Relaxed structures from a DFT study of these cases:
- Ga in place of one Ir atom in the top plane of the Ir(100) surface
- Ga in place of one Ir atom 1.8 Å below the Ir(100) surface
- Ga in place of one Ir atom 3.8 Å below the Ir(100) surface

They can include metastable forms, forms that only their symmetry keeps from distorting, and reference structures, such as a clean host or a free molecule. Many lattices were held, and may come from another functional. Learned potentials proposed many of the starting structures, and made any amorphous part.

A slab (1 Ga and 47 Ir atoms), relaxed in rev-vdW-DF2 with the first 16 atoms held:
48
Lattice="7.7231 0 0 0 7.7231 0 0 0 23.2" pbc="T T F"
Ir 1.931 0 5.5
Ir 5.792 0 5.5
Ir 0 1.931 5.5
Ir 3.862 1.931 5.5
Ir 1.931 3.862 5.5
Ir 5.792 3.862 5.5
Ir 0 5.792 5.5
Ir 3.862 5.792 5.5
Ir 0 0 7.431
Ir 3.862 0 7.431
Ir 1.931 1.931 7.431
Ir 5.792 1.931 7.431
Ir 0 3.862 7.431
Ir 3.862 3.862 7.431
Ir 1.931 5.792 7.431
Ir 5.792 5.792 7.431
Ir 5.792 3.865 9.348
Ir 3.865 5.792 9.348
Ir 7.719 5.792 9.348
Ir 5.792 7.719 9.348
Ir 3.869 1.931 9.359
Ir 7.716 1.931 9.36
Ir 1.931 3.868 9.36
Ir 1.931 7.716 9.359
Ir 0.001 0.001 11.29
Ir 3.861 0.001 11.29
Ir 1.931 1.931 11.3
Ir 5.792 1.931 11.281
Ir 0 3.862 11.292
Ir 3.861 3.861 11.291
Ir 1.931 5.792 11.281
Ir 5.792 5.793 11.298
Ir 1.931 0.009 13.235
Ir 5.792 0.009 13.217
Ir 0.008 1.931 13.235
Ir 3.853 1.931 13.235
Ir 1.931 3.853 13.235
Ir 5.792 3.852 13.218
Ir 0.009 5.793 13.218
Ir 3.852 5.793 13.217
Ir 5.792 1.931 15.052
Ir 3.878 3.878 15.062
Ir 7.707 3.878 15.061
Ir 1.931 5.793 15.052
Ir 5.792 5.792 15.054
Ir 3.878 7.707 15.061
Ir 7.707 7.707 15.061
Ga 1.931 1.931 15.311

A slab (1 Ga and 47 Ir atoms), relaxed in rev-vdW-DF2 with the first 16 atoms held:
48
Lattice="7.7231 0 0 0 7.7231 0 0 0 23.2" pbc="T T F"
Ir 1.931 0 5.5
Ir 5.792 0 5.5
Ir 0 1.931 5.5
Ir 3.862 1.931 5.5
Ir 1.931 3.862 5.5
Ir 5.792 3.862 5.5
Ir 0 5.792 5.5
Ir 3.862 5.792 5.5
Ir 0 0 7.431
Ir 3.862 0 7.431
Ir 1.931 1.931 7.431
Ir 5.792 1.931 7.431
Ir 0 3.862 7.431
Ir 3.862 3.862 7.431
Ir 1.931 5.792 7.431
Ir 5.792 5.792 7.431
Ir 1.931 0 9.346
Ir 5.792 3.862 9.346
Ir 5.792 0 9.353
Ir 0 1.931 9.352
Ir 3.861 1.931 9.351
Ir 1.931 3.862 9.363
Ir 0 5.792 9.352
Ir 3.861 5.792 9.352
Ir 3.866 0 11.282
Ir 7.718 0 11.282
Ir 1.931 1.923 11.287
Ir 5.792 1.926 11.282
Ir 3.869 3.862 11.287
Ir 7.715 3.861 11.287
Ir 1.931 5.8 11.287
Ir 5.792 5.797 11.282
Ir 1.931 0 13.243
Ir 5.792 0 13.247
Ir 3.877 1.914 13.223
Ir 7.707 1.914 13.223
Ga 1.931 3.861 13.178
Ir 5.792 3.861 13.241
Ir 3.877 5.808 13.223
Ir 7.707 5.808 13.223
Ir 1.93 1.969 15.042
Ir 0.037 3.861 15.041
Ir 3.824 3.861 15.041
Ir 1.931 5.754 15.041
Ir 0.003 0 15.071
Ir 3.857 -0.001 15.07
Ir 5.792 1.934 15.07
Ir 5.792 5.788 15.07

A slab (1 Ga and 47 Ir atoms), relaxed in rev-vdW-DF2 with the first 16 atoms held:
48
Lattice="7.7231 0 0 0 7.7231 0 0 0 23.2" pbc="T T F"
Ir 1.931 0 5.5
Ir 5.792 0 5.5
Ir 0 1.931 5.5
Ir 3.862 1.931 5.5
Ir 1.931 3.862 5.5
Ir 5.792 3.862 5.5
Ir 0 5.792 5.5
Ir 3.862 5.792 5.5
Ir 0 0 7.431
Ir 3.862 0 7.431
Ir 1.931 1.931 7.431
Ir 5.792 1.931 7.431
Ir 0 3.862 7.431
Ir 3.862 3.862 7.431
Ir 1.931 5.792 7.431
Ir 5.792 5.792 7.431
Ir 1.935 0 9.349
Ir 5.788 0 9.349
Ir 0 1.935 9.349
Ir 0 5.787 9.349
Ir 3.862 1.925 9.354
Ir 1.926 3.861 9.353
Ir 5.797 3.861 9.354
Ir 3.862 5.797 9.353
Ir 0 -0.001 11.29
Ir 3.861 -0.001 11.289
Ir 1.914 1.914 11.288
Ir 5.809 1.913 11.288
Ir 0 3.861 11.289
Ga 3.861 3.861 11.272
Ir 1.914 5.809 11.288
Ir 5.809 5.809 11.288
Ir 1.933 0 13.243
Ir 5.789 -0.001 13.243
Ir 3.861 1.939 13.239
Ir 7.722 1.933 13.243
Ir 1.939 3.861 13.239
Ir 5.782 3.861 13.238
Ir -0.001 5.789 13.243
Ir 3.861 5.782 13.239
Ir -0.001 0 15.062
Ir 1.926 1.926 15.074
Ir 5.795 1.926 15.074
Ir 3.861 3.861 15.064
Ir 7.722 3.861 15.057
Ir 1.926 5.796 15.074
Ir 5.796 5.795 15.074
Ir 3.861 7.722 15.057
